Relaxed structures: amorphous Hf61Ta31Ba8 oxide

A learned potential made each cell by melting and quenching, and DFT then relaxed it at 0 K.

A cell of the glass, with its volume free (Ba3Hf20O68Ta10), relaxed in r2SCAN+rVV10:
101
Lattice="10.9975 0 0 0 10.9975 0 0 0 10.9975" pbc="T T T"
Hf 9.116 2.481 0.295
Ta 1.672 2.752 0.279
O 7.365 1.456 0.49
O 3.574 1.746 0.49
O 4.293 9.167 1.129
O 1.26 1.038 1.188
O 6.916 7.667 1.161
O 4.12 5.803 1.325
O 10.988 5.864 1.262
Hf 9.38 6.983 1.524
Hf 10.916 10.558 1.584
Hf 3.154 0.055 1.66
Ta 6.098 5.966 1.818
O 9.504 0.989 1.899
O 9.198 3.74 1.937
O 1.342 3.467 1.995
Ba 2.242 7.465 2.122
O 10.061 8.756 2.12
O 7.358 10.455 2.415
O 7.986 5.849 2.544
Hf 5.796 9.159 2.476
O 1.637 9.965 2.646
O 4.944 0.117 2.68
O 6.192 4.244 2.763
Hf 0.116 4.726 3.036
Ba 3.784 3.454 3.088
O 5.385 7.072 3.187
Ta 8.517 0.363 3.527
Ta 8.037 3.986 3.467
O 1.945 5.389 3.535
O 2.843 1.01 3.572
O 10.323 6.648 3.577
O 10.421 10.756 3.763
O 7.521 2.087 3.932
O 9.831 3.454 4.232
O 4.751 9.187 4.214
Hf 10.108 8.456 4.413
O 8.335 9.488 4.353
Hf 1.325 0.048 4.575
Hf 4.476 0.152 4.695
O 2.74 7.481 4.939
O 3.978 5.223 5.109
O 8.054 4.858 5.182
O 5.034 2.287 5.326
O 0.348 4.9 5.27
Hf 4.835 7.297 5.356
O 0.707 9.188 5.375
Ta 2.087 5.678 5.515
O 8.573 0.498 5.599
O 1.054 1.712 5.611
O 6.679 8.037 5.608
O 6.199 10.831 5.717
O 2.891 10.471 5.763
O 9.1 7.839 5.98
Hf 6.901 1.774 6.123
Ta 9.86 4.089 6.216
Ta 7.794 9.567 6.326
O 5.798 5.78 6.451
O 8.757 2.598 6.735
Hf 4.611 4.027 6.734
O 2.495 4.138 6.722
Hf 2.23 8.63 6.741
Hf 7.634 6.533 6.789
O 1.488 6.706 7.003
O 4.098 8.094 7.08
O 9.403 5.529 7.274
Hf 1.68 2.313 7.381
O 6.439 3.353 7.351
O 9.359 9.943 7.363
Hf 9.464 0.874 7.64
O 0.043 3.447 7.622
O 3.742 2.193 7.69
O 7.283 0.541 7.849
O 0.453 0.579 7.889
O 7.374 8.387 7.914
O 1.082 8.868 8.475
O 3.132 10.397 8.617
O 4.599 4.801 8.744
O 7.284 5.982 8.724
Hf 6.652 4.124 9.278
Ba 0.099 5.811 9.332
Ta 1.168 10.485 9.354
Hf 4.034 1.254 9.45
O 1.944 1.617 9.496
O 9.022 1.185 9.581
O 5.824 2.163 9.586
Ta 7.117 0.494 9.916
Hf 7.327 7.768 9.862
O 5.265 7.467 9.985
Hf 3.939 9.008 10.011
O 5.234 10.66 9.979
O 8.356 3.858 10.152
O 2.793 7.175 10.211
O 7.611 9.733 10.303
Ta 4.029 5.734 10.358
O 10.975 3.058 10.608
O 2.642 4.324 10.553
O 9.101 7.129 10.567
O 10.773 10.277 10.596
O 2.367 10.033 10.938
O 5.972 5.139 10.979

A cell of the glass, with its volume free (Ba2Hf20O67Ta10), relaxed in r2SCAN+rVV10:
99
Lattice="10.7935 0 0 0 10.7935 0 0 0 10.7935" pbc="T T T"
O 6.825 9.579 0.209
Hf 10.041 0.091 0.277
O 8.837 7.268 0.435
O 2.615 0.11 0.568
Ta 3.269 6.817 0.624
Ba 0.933 3.351 0.712
O 7.108 2.619 0.916
Hf 6.765 7.695 0.876
O 0.295 9.223 0.855
Hf 5.072 3.348 1.152
Hf 6.788 0.515 1.428
O 4.49 5.273 1.546
O 9.128 4.501 1.552
O 0.163 6.908 1.666
O 2.832 8.315 1.756
O 8.796 10.334 1.849
O 0.297 0.84 1.853
O 2.177 5.649 1.866
O 5.134 1.526 2.234
Hf 1.837 10.017 2.221
Hf 9.781 8.308 2.436
O 2.882 3.104 2.482
O 5.627 7.366 2.545
O 7.88 7.937 2.693
Hf 8.061 3.315 2.798
O 6.236 4.13 2.861
O 6.005 10.058 2.934
O 7.751 1.379 3.094
O 9.973 2.599 3.333
Ta 1.096 6.296 3.326
Hf 5.122 5.67 3.447
Hf 9.627 0.583 3.519
O 0.13 9.704 3.537
O 3.078 10.713 3.576
O 10.285 7.119 4.024
Hf 4.832 0.562 4.067
Ta 2.584 3.411 4.209
O 0.868 4.557 4.217
Hf 6.58 8.468 4.162
O 2.232 7.261 4.391
O 4.297 2.529 4.569
O 8.478 4.187 4.632
O 3.565 5.063 4.63
O 8.217 10.029 4.76
O 1.353 2.089 4.899
O 5.127 7.184 4.919
Hf 10.239 3.301 5.259
O 6.18 4.682 5.416
O 7.774 7.204 5.443
O 5.782 9.887 5.536
O 9.327 1.37 5.555
O 6.314 1.703 5.577
Ta 7.873 5.502 6.094
Ta 7.522 0.335 6.22
O 3.764 0.434 6.229
Ta 5.093 3.307 6.23
Hf 3.524 6.723 6.159
Ba 0.199 8.581 6.151
O 2.965 8.693 6.44
O 3.134 3.274 6.608
O 9.728 5.001 6.565
Hf 2.101 1.429 6.748
O 1.809 5.988 6.849
Ta 4.466 9.584 7.144
O 0.683 0.159 7.197
O 0.234 2.854 7.152
O 4.582 5.08 7.404
O 8.821 10.274 7.511
O 4.889 7.694 7.616
O 7.984 1.864 7.662
O 7.2 5.522 7.82
O 6.397 10.392 7.846
Hf 9.978 1.291 7.929
O 5.388 2.548 7.904
Hf 0.412 5.307 8.014
O 10.639 7.237 8.299
O 2.769 1.729 8.629
Hf 3.561 3.833 8.848
O 3.872 10.142 8.836
Hf 5.596 6.298 8.982
O 1.653 4.193 9.095
O 7.11 7.916 9.104
Ta 7.704 9.65 9.171
Hf 6.951 2.393 9.416
O 8.468 3.72 9.612
O 9.554 9.347 9.719
O 10.704 1.438 9.761
O 3.8 5.635 9.775
O 5.575 3.823 9.962
O 10.413 5.509 10.042
Ta 3.664 0.839 10.068
O 8.112 0.698 10.178
O 1.904 7.295 10.235
Hf 10.736 7.616 10.275
O 5.525 1.047 10.426
O 3.467 2.736 10.733
Ta 8.66 5.217 10.716
O 6.842 5.842 10.732
O 4.94 7.591 10.706

A cell of the glass, with its volume free (Ba3Hf20O68Ta10), relaxed in r2SCAN+rVV10:
101
Lattice="10.9879 0 0 0 10.9879 0 0 0 10.9879" pbc="T T T"
O 4.116 4.036 0.046
Hf 4.745 10.008 0.009
O 10.17 1.089 0.07
Hf 5.05 5.85 0.107
O 8.802 9.458 0.112
O 6.462 0.245 0.301
O 3.13 8.811 0.417
O 0.623 8.242 0.46
Hf 2.157 4.298 0.559
Ta 8.199 5.521 0.585
O 6.241 8.71 0.577
O 0.191 4.813 0.718
O 3.863 0.799 0.813
O 2.889 6.397 0.791
O 6.462 4.698 1.085
Hf 8.429 0.376 1.196
Hf 9.875 8.4 1.415
Ba 1.204 0.745 1.833
O 5.047 6.895 1.835
O 8.141 7.25 1.897
O 4.641 9.805 2.217
O 10.012 10.285 2.207
O 5.948 2.193 2.268
O 8.65 4.743 2.307
Hf 3.349 8.007 2.374
O 2.09 3.987 2.513
O 7.449 10.066 2.506
Hf 6.317 8.418 2.612
Ta 4.789 0.842 2.776
Hf 0.087 4.556 2.814
O 10.817 6.63 2.89
O 10.708 2.641 3.036
O 1.664 9.135 2.958
O 8.517 1.178 3.093
Hf 6.54 3.93 3.057
O 3.34 1.824 3.511
O 4.611 4.367 3.655
O 2.459 6.868 3.845
O 9.882 8.462 3.769
O 6.677 5.897 3.917
Hf 8.673 6.505 3.879
O 4.728 8.033 3.986
Hf 8.809 10.229 4.032
Ta 0.815 7.941 4.152
O 5.528 0.312 4.343
O 7.505 8.37 4.337
Ta 2.815 3.655 4.43
O 9.693 4.728 4.422
Hf 9.353 2.491 4.486
O 7.477 3.208 4.631
O 1.175 4.633 4.649
Hf 4.829 6.19 4.745
O 10 0.631 5.11
O 0.712 9.333 5.58
O 2.294 2.551 5.797
O 3.768 4.689 5.926
O 8.774 6.567 5.873
O 0.593 6.967 5.934
Hf 10.585 5.186 6.204
O 8.867 9.762 6.184
O 10.378 3.092 6.275
Ba 4.105 0.461 6.441
Hf 7.495 8.286 6.431
O 5.68 6.693 6.475
O 3.054 9.145 6.663
O 1.319 0.573 6.831
O 5.791 9.25 6.779
Ta 10.601 10.75 6.845
O 2.82 6.765 7.183
Ta 1.459 8.255 7.23
O 1.21 4.612 7.344
Hf 0.977 2.509 7.467
Hf 4.5 8.023 7.713
Hf 3.1 4.921 7.9
Ba 7.129 4.875 7.966
O 0.085 9.373 8.039
O 9.704 5.333 8.057
O 10.342 1.137 8.224
O 7.827 7.629 8.259
O 2.899 2.844 8.409
O 8.053 2.211 8.485
O 0.521 7.119 8.943
O 7.416 10.546 8.881
O 2.629 8.545 8.959
O 4.484 6.025 9.057
O 5.624 2.802 9.267
O 0.071 3.403 9.27
O 4.737 0.445 9.359
O 5.289 8.776 9.383
Ta 6.702 1.201 9.554
Ta 10.717 5.431 9.623
Ta 9.553 2.264 9.725
O 1.844 5.413 9.772
Hf 7.349 8.722 9.819
Hf 3.83 2.161 10.152
O 8.956 4.255 10.318
O 6.915 6.423 10.396
Ta 1.946 7.512 10.392
O 9.612 6.677 10.794
O 7.943 2.003 10.918
O 1.989 2.451 10.95

A cell of the glass, with its volume free (Ba3Hf20O68Ta10), relaxed in r2SCAN+rVV10:
101
Lattice="11.1082 0 0 0 11.1082 0 0 0 11.1082" pbc="T T T"
O 5.762 5.136 0.098
O 10.45 7.67 0.177
O 1.77 0.557 0.294
Hf 6.351 9.936 0.265
O 9.964 0.758 0.52
Hf 1.434 7.853 0.603
O 0.381 2.891 0.716
Hf 9.446 2.761 0.93
O 8.298 9.366 0.895
O 4.729 0.049 0.968
O 7.621 3.664 0.954
O 8.042 6.467 1.252
O 0.654 9.452 1.494
Ta 0.169 0.123 1.625
Hf 10.079 6.061 1.601
O 1.012 6.195 1.607
O 3.169 8.487 1.6
Ta 6.036 4.427 1.8
O 4.984 2.862 1.935
O 5.902 8.81 1.992
Ba 2.272 3.962 2.245
O 9.941 4.285 2.429
Hf 7.848 8.043 2.427
O 9.071 1.954 2.8
O 6.959 0.436 2.896
O 1.023 1.291 2.855
Hf 5.116 1.164 2.95
O 9.768 7.513 3.05
Ta 4.268 9.008 3.037
O 5.063 5.444 3.092
O 10.113 10.667 3.13
O 3.584 10.812 3.196
O 7.228 4.268 3.462
Ta 8.561 0.431 4.037
O 6.823 7.239 3.987
O 8.261 9.408 3.951
O 3.185 2.239 4.132
Hf 9.08 3.662 4.184
O 3.56 7.88 4.319
Hf 2.012 0.525 4.387
Hf 10.371 8.884 4.544
O 1.208 9.784 4.541
O 2.5 4.826 4.613
O 5.407 9.72 4.679
O 5.544 1.626 4.832
Hf 6.255 5.472 4.829
O 10.788 4.278 5.036
O 0.659 7.476 5.119
O 8.82 1.956 5.216
Hf 6.969 8.701 5.442
Ta 3.351 3.457 5.671
O 8.129 4.972 5.674
O 9.932 10.596 5.657
O 7.405 10.902 5.714
Hf 0.999 5.587 5.846
Hf 2.416 8.615 5.807
O 3.322 10.709 5.898
O 4.933 4.408 5.992
O 1.202 1.21 6.088
Hf 5.353 0.283 6.19
O 9.018 8.168 6.168
O 6.474 6.927 6.484
O 3.676 1.84 6.919
O 2.08 4.049 6.947
O 2.187 6.946 7.024
Hf 8.788 10.266 7.242
Ba 10.431 2.748 7.273
O 10.69 5.852 7.299
Hf 8.457 6.207 7.276
O 4.187 8.599 7.34
Ta 2.283 0.486 7.506
O 6.962 9.287 7.482
O 1.766 9.705 7.585
O 6.04 0.886 7.951
O 8.697 0.992 7.983
O 8.949 4.659 8.501
Hf 5.805 7.844 8.484
O 1.006 1.274 8.731
Hf 2.708 7.963 8.681
O 6.908 6.114 8.779
Ba 4.222 4.43 8.943
O 9.28 7.165 9.035
O 9.611 9.836 9.116
O 3.433 0.495 9.175
Ta 7.33 1.605 9.162
O 6.473 3.304 9.217
O 0.676 3.901 9.34
Hf 10.808 5.662 9.319
O 4.225 6.928 9.359
O 1.364 6.79 9.821
O 7.111 8.508 10.026
O 8.77 2.652 10.096
O 4.829 9.489 10.091
Hf 7.68 4.654 10.151
Ta 1.359 2.404 10.313
Ta 9.046 8.565 10.293
O 2.212 9.203 10.292
O 7.054 0.494 10.618
O 2.977 3.071 10.731
Ta 3.385 10.658 10.745
O 9.738 4.977 10.953

A cell of the glass, with its volume free (Ba2Hf20O67Ta10), relaxed in r2SCAN+rVV10:
99
Lattice="10.8709 0 0 0 10.8709 0 0 0 10.8709" pbc="T T T"
O 3.949 0.029 0.137
O 0.956 5.984 0.052
O 3.463 2.607 0.317
O 3.813 5.245 0.764
O 8.691 10.009 0.8
Hf 9.865 3.127 0.904
O 3.075 8.579 0.876
Hf 10.5 10.66 1.236
O 1.685 0.269 1.378
O 6.21 1.656 1.371
Hf 6.991 10.626 1.618
Hf 4.009 7.002 1.726
O 8.134 3.812 1.85
O 1.976 4.007 1.807
O 6.027 6.769 1.884
O 9.978 1.517 2.061
Hf 3.5 10.38 2.05
Ta 3.66 3.118 2.209
O 10.527 4.566 2.197
O 5.445 9.46 2.231
O 0.032 9.006 2.286
O 5.317 3.915 2.438
O 8.415 7.115 2.747
O 3.785 1.379 2.864
O 2.296 6.559 2.966
Hf 6.792 2.747 3.068
Hf 8.922 5.216 3.173
O 7.982 9.287 3.283
Ta 6.486 7.781 3.416
O 7.21 0.783 3.483
Hf 1.222 4.791 3.56
Ta 9.796 8.399 3.631
O 2.619 9.433 3.575
O 10.534 6.57 3.711
O 4.48 7.431 3.721
O 1.099 2.644 3.792
O 3.227 4.119 3.96
O 7.911 3.948 4.35
O 9.968 10.548 4.404
Ta 2.589 7.821 4.494
Ta 0.491 1.137 4.638
O 6.844 6.468 4.732
O 5.573 2.789 4.859
O 10.384 4.59 4.933
O 6.124 9.238 4.869
Hf 7.928 10.542 5.004
O 0.762 8.302 5.051
O 1.84 6.033 5.522
O 9.193 8.177 5.526
Ta 4.233 3.958 5.595
O 8.004 1.63 5.728
O 1.845 0.541 5.757
Hf 10.489 6.527 5.83
O 10.481 2.031 5.92
Hf 8.987 3.456 6.027
O 3.586 8.438 6.065
O 4.695 5.562 6.424
O 4.499 0.376 6.501
O 2.504 3.639 6.501
Ta 5.207 9.361 6.605
O 8.842 5.64 6.688
Hf 6.812 5.999 6.728
Hf 6.247 1.683 6.766
O 6.895 10.526 6.819
O 7.116 3.767 7.034
O 4.615 2.848 7.134
Hf 2.936 1.65 7.19
O 6.338 7.853 7.182
Hf 2.371 5.671 7.569
O 0.468 6.652 7.649
Ba 0.604 9.386 7.559
O 9.452 0.17 7.962
O 9.455 3.151 8.005
O 1.199 1.458 8.304
O 4.825 9.457 8.549
O 2.834 7.398 8.65
O 6.669 1.815 8.703
O 1.124 4.65 8.779
O 6.796 5.605 8.821
Ta 10.197 1.55 8.851
O 3.679 1.434 9.003
Hf 7.687 3.674 9.092
O 3.61 4.824 9.064
Ba 7.755 9.166 9.181
O 2.157 9.923 9.44
Ta 10.601 6.042 9.523
O 9.931 7.738 9.532
Ta 3.598 8.718 9.777
O 9.264 4.815 10.136
Hf 5.198 5.403 10.074
O 0.017 0.279 10.225
O 8.874 2.188 10.24
Hf 2.122 0.92 10.324
Hf 5.381 1.503 10.327
O 6.074 3.613 10.376
O 4.908 7.37 10.493
O 0.752 2.762 10.639
Hf 2.149 4.332 10.598
O 6.404 10.687 10.57

A cell of the glass, with its volume free (Ba3Hf19O66Ta10), relaxed in r2SCAN+rVV10:
98
Lattice="10.8182 0 0 0 10.8182 0 0 0 10.8182" pbc="T T T"
O 2.773 8.38 0.039
Hf 2.949 0.963 0.145
O 10.614 5.509 0.079
Ta 9.96 7.446 0.124
O 9.614 1.07 0.236
O 6.862 6.034 0.192
Hf 4.695 9.024 0.345
O 2.517 4.731 0.626
Hf 4.542 4.046 0.822
O 10.285 9.135 1.291
O 4.381 10.791 1.262
O 3.511 2.431 1.518
O 6.323 3.258 1.465
O 0.756 7.193 1.455
O 7.256 10.736 1.542
Ta 1.041 5.248 1.567
O 6.138 8.382 1.608
Hf 1.511 9.151 1.617
O 8.84 7.038 1.783
Hf 0.528 1.885 1.917
O 1.973 0.322 2.05
O 10.761 3.754 2.008
Hf 6.867 6.451 2.054
O 4.92 5.591 2.152
O 3.423 8.501 2.363
O 10.035 0.976 2.991
O 7.715 4.887 3.082
O 2.293 5.712 3.058
Hf 3.555 1.19 3.185
Hf 9.873 8.082 3.236
Hf 6.551 9.776 3.244
Hf 6.913 2.968 3.419
Hf 3.939 6.955 3.367
O 1.756 2.299 3.543
O 0.822 8.923 3.548
O 8.631 9.654 3.466
O 10.672 5.987 3.648
O 5.016 2.408 3.744
O 5.895 7.589 3.902
O 7.242 0.943 3.957
O 4.889 10.618 4.069
O 8.763 3.039 4.493
Ta 9.157 0.503 4.556
Hf 9.07 5.119 4.645
O 8.601 7.213 4.695
Ta 1.455 5.786 4.94
O 2.941 7.091 5.048
O 6.979 9.401 5.318
O 3.273 1.236 5.358
O 6.906 5.593 5.428
O 2.597 4.363 5.458
Hf 5.391 1.275 5.625
O 10.719 1.488 5.631
Hf 1.661 2.598 5.564
O 6.4 3.062 5.568
O 0.101 4.156 5.586
Ta 6.822 7.537 5.731
Ba 1.806 9.375 5.779
O 9.661 9.892 5.794
O 0.608 6.884 6.164
O 8.24 1.124 6.261
Hf 9.348 2.77 6.663
O 8.78 4.778 6.684
O 5.144 7.321 6.658
Ta 6.739 4.407 6.977
O 4.76 4.601 7.121
Hf 8.16 10.078 7.133
O 6.149 0.003 7.207
O 4.784 2.058 7.458
O 7.647 8.124 7.484
O 2.099 2.726 7.655
O 7.605 3.101 7.99
O 2.968 7.925 8.053
O 1.196 10.473 8.135
Ta 4.381 6.401 8.204
Ta 3.68 3.471 8.321
O 2.783 5.312 8.306
Ba 0.227 5.449 8.262
O 6.5 5.867 8.269
O 10.281 2.583 8.424
O 9.144 10.661 8.796
Hf 5.441 0.66 8.943
Ta 1.977 9.054 9.193
Hf 0.037 0.925 9.363
O 8.932 6.529 9.52
Hf 7.142 7.453 9.484
O 0.425 8.003 9.536
O 3.75 10.38 9.524
O 4.673 4.631 9.71
O 5.011 7.463 9.684
O 4.122 2.194 9.822
O 6.3 9.693 9.845
O 7.018 1.301 9.971
Ba 8.311 3.768 10.492
O 8.458 8.736 10.479
O 1.325 10.38 10.619
O 1.212 2.05 10.728
Ta 8.076 10.701 10.741
